Relaxed structures from a DFT study of cleavage through a sheet of Mn on Al sites in the (111) plane of Al (Fm-3m); 3.63 Mn per nm² or 1 per 4 primitive cells of the plane, neutral cell, cut between atomic planes 2.30 Å apart

They can include metastable forms, forms that only their symmetry keeps from distorting, and reference structures, such as a clean host or a free molecule. Many lattices were held, and may come from another functional. Learned potentials proposed many of the starting structures, and made any amorphous part.

A slab (27 Al and 1 Mn atoms, net moment 3.7 μB), relaxed in r2SCAN with the first 4 atoms held:
28
Lattice="5.6401 0 0 2.82 4.8844 0 0 0 26.3" pbc="T T F"
Al 1.408 0.811 13.158
Al 4.228 0.811 13.158
Al 2.818 3.253 13.158
Al 5.638 3.253 13.158
Al 1.408 0.811 6.213
Al 4.228 0.813 6.206
Al 2.82 3.252 6.206
Al 5.637 3.252 6.206
Al 2.819 1.626 8.534
Al 5.637 1.626 8.534
Al 4.228 4.066 8.534
Al 7.048 4.067 8.531
Al 1.408 2.438 10.842
Al 4.228 2.439 10.84
Al 2.819 4.882 10.842
Al 5.637 4.882 10.842
Al 2.816 1.624 15.475
Al 5.64 1.624 15.475
Al 4.228 4.07 15.475
Al 7.048 4.067 15.478
Al 4.228 2.439 17.76
Al 7.048 2.441 17.776
Al 5.64 4.88 17.776
Al 8.456 4.88 17.776
Mn 1.408 0.811 19.965
Al 4.228 0.82 20.114
Al 2.826 3.249 20.114
Al 5.63 3.249 20.114

A periodic cell of the crystal with a sheet of the guest (Al27Mn, net moment 3.2 μB), relaxed in r2SCAN with its height free:
{"group": "R-3m", "cell": {"a": 5.64, "c": 48.164}, "sites": [["Al", "6c", 0, 0, 0.1427], ["Al", "6c", 0, 0, 0.2855], ["Al", "6c", 0, 0, 0.4283], ["Al", "9e", 0, 0.5, 0], ["Al", "18h", 0.0001, 0.5, 0.8572], ["Al", "18h", 0.0009, 0.5004, 0.5718], ["Al", "18h", 0.0014, 0.5007, 0.7135], ["Mn", "3a", 0, 0, 0]]}
